Relaxed structures: CdIn2SnAs4

In CdIn2SnAs4, one Sn atom in 4 was replaced by Ga, Pb or Bi. All runs used one cell of 32 atoms, in which the atoms and the lattice relaxed.

CdIn2SnAs4 (I-42m), relaxed in GAM (VASP):
{"group": "I-42m", "cell": {"a": 6.316, "c": 12.428}, "sites": [["As", "8i", 0.2458, 0.2458, 0.6245], ["Cd", "2a", 0, 0, 0], ["In", "4d", 0, 0.5, 0.25], ["Sn", "2b", 0, 0, 0.5]]}

Ga substituting for Sn in CdIn2SnAs4 (I-42m), 1 in 4, relaxed in r2SCAN (VASP):
{"group": "I-4m2", "cell": {"a": 8.599, "c": 24.242}, "sites": [["As", "8i", 0, 0.2357, 0.5585], ["As", "8i", 0, 0.2495, 0.062], ["As", "8i", 0, 0.2513, 0.3124], ["As", "8i", 0, 0.2529, 0.8133], ["Cd", "4e", 0, 0, 0.2491], ["Cd", "4f", 0, 0.5, 0.5026], ["Ga", "2b", 0, 0, 0.5], ["In", "16j", 0.2449, 0.2491, 0.6232], ["Sn", "2a", 0, 0, 0], ["Sn", "2c", 0, 0.5, 0.25], ["Sn", "2d", 0, 0.5, 0.75]]}

Ga substituting for Sn in CdIn2SnAs4 (I-42m), 1 in 4, relaxed in PBEsol (VASP):
{"group": "I-4m2", "cell": {"a": 8.563, "c": 24.195}, "sites": [["As", "8i", 0, 0.2369, 0.5583], ["As", "8i", 0, 0.2498, 0.3124], ["As", "8i", 0, 0.2512, 0.8132], ["As", "8i", 0, 0.2513, 0.0619], ["Cd", "4e", 0, 0, 0.2492], ["Cd", "4f", 0, 0.5, 0.5027], ["Ga", "2b", 0, 0, 0.5], ["In", "16j", 0.2449, 0.2493, 0.6233], ["Sn", "2a", 0, 0, 0], ["Sn", "2c", 0, 0.5, 0.25], ["Sn", "2d", 0, 0.5, 0.75]]}

Ga substituting for Sn in CdIn2SnAs4 (I-42m), 1 in 4, relaxed in GAM (VASP):
{"group": "I-4m2", "cell": {"a": 8.857, "c": 24.947}, "sites": [["As", "8i", 0, 0.2355, 0.5594], ["As", "8i", 0, 0.2474, 0.062], ["As", "8i", 0, 0.2534, 0.3125], ["As", "8i", 0, 0.2543, 0.813], ["Cd", "4e", 0, 0, 0.2495], ["Cd", "4f", 0, 0.5, 0.5023], ["Ga", "2b", 0, 0, 0.5], ["In", "16j", 0.2456, 0.2495, 0.6235], ["Sn", "2a", 0, 0, 0], ["Sn", "2c", 0, 0.5, 0.25], ["Sn", "2d", 0, 0.5, 0.75]]}

Pb substituting for Sn in CdIn2SnAs4 (I-42m), 1 in 4, relaxed in r2SCAN (VASP):
{"group": "I-4m2", "cell": {"a": 8.694, "c": 24.273}, "sites": [["As", "8i", 0, 0.2473, 0.0623], ["As", "8i", 0, 0.2507, 0.8111], ["As", "8i", 0, 0.2537, 0.3126], ["As", "8i", 0, 0.2543, 0.5644], ["Cd", "4e", 0, 0, 0.2516], ["Cd", "4f", 0, 0.5, 0.0003], ["In", "16j", 0.2484, 0.2486, 0.8743], ["Pb", "2b", 0, 0, 0.5], ["Sn", "2a", 0, 0, 0], ["Sn", "2c", 0, 0.5, 0.25], ["Sn", "2d", 0, 0.5, 0.75]]}

Pb substituting for Sn in CdIn2SnAs4 (I-42m), 1 in 4, relaxed in PBEsol (VASP):
{"group": "I-4m2", "cell": {"a": 8.662, "c": 24.177}, "sites": [["As", "8i", 0, 0.2488, 0.0622], ["As", "8i", 0, 0.2493, 0.811], ["As", "8i", 0, 0.2521, 0.3125], ["As", "8i", 0, 0.2554, 0.5642], ["Cd", "4e", 0, 0, 0.2515], ["Cd", "4f", 0, 0.5, 0.0003], ["In", "16j", 0.2484, 0.2486, 0.8744], ["Pb", "2b", 0, 0, 0.5], ["Sn", "2a", 0, 0, 0], ["Sn", "2c", 0, 0.5, 0.25], ["Sn", "2d", 0, 0.5, 0.75]]}

Pb substituting for Sn in CdIn2SnAs4 (I-42m), 1 in 4, relaxed in GAM (VASP):
{"group": "I-4m2", "cell": {"a": 8.95, "c": 24.967}, "sites": [["As", "8i", 0, 0.2456, 0.0623], ["As", "8i", 0, 0.2526, 0.8111], ["As", "8i", 0, 0.2531, 0.5646], ["As", "8i", 0, 0.2553, 0.3125], ["Cd", "4e", 0, 0, 0.2514], ["Cd", "4f", 0, 0.5, 0.0001], ["In", "16j", 0.2484, 0.2487, 0.8743], ["Pb", "2b", 0, 0, 0.5], ["Sn", "2a", 0, 0, 0], ["Sn", "2c", 0, 0.5, 0.25], ["Sn", "2d", 0, 0.5, 0.75]]}

Bi substituting for Sn in CdIn2SnAs4 (I-42m), 1 in 4, relaxed in r2SCAN (VASP):
{"group": "I-4m2", "cell": {"a": 8.698, "c": 24.396}, "sites": [["As", "8i", 0, 0.2462, 0.0626], ["As", "8i", 0, 0.249, 0.8099], ["As", "8i", 0, 0.2546, 0.3131], ["As", "8i", 0, 0.2613, 0.5656], ["Bi", "2b", 0, 0, 0.5], ["Cd", "4e", 0, 0, 0.2531], ["Cd", "4f", 0, 0.5, 0.0018], ["In", "16j", 0.2464, 0.2477, 0.8737], ["Sn", "2a", 0, 0, 0], ["Sn", "2c", 0, 0.5, 0.25], ["Sn", "2d", 0, 0.5, 0.75]]}

Bi substituting for Sn in CdIn2SnAs4 (I-42m), 1 in 4, relaxed in PBEsol (VASP):
{"group": "I-4m2", "cell": {"a": 8.665, "c": 24.294}, "sites": [["As", "8i", 0, 0.2475, 0.0626], ["As", "8i", 0, 0.2479, 0.81], ["As", "8i", 0, 0.2528, 0.313], ["As", "8i", 0, 0.2624, 0.5652], ["Bi", "2b", 0, 0, 0.5], ["Cd", "4e", 0, 0, 0.2528], ["Cd", "4f", 0, 0.5, 0.0021], ["In", "16j", 0.2467, 0.2479, 0.8738], ["Sn", "2a", 0, 0, 0], ["Sn", "2c", 0, 0.5, 0.25], ["Sn", "2d", 0, 0.5, 0.75]]}

Bi substituting for Sn in CdIn2SnAs4 (I-42m), 1 in 4, relaxed in GAM (VASP):
{"group": "I-4m2", "cell": {"a": 8.957, "c": 25.074}, "sites": [["As", "8i", 0, 0.2449, 0.0625], ["As", "8i", 0, 0.2518, 0.8104], ["As", "8i", 0, 0.2556, 0.3127], ["As", "8i", 0, 0.2578, 0.5655], ["Bi", "2b", 0, 0, 0.5], ["Cd", "4e", 0, 0, 0.252], ["Cd", "4f", 0, 0.5, 0.0011], ["In", "16j", 0.2474, 0.2476, 0.8737], ["Sn", "2a", 0, 0, 0], ["Sn", "2c", 0, 0.5, 0.25], ["Sn", "2d", 0, 0.5, 0.75]]}
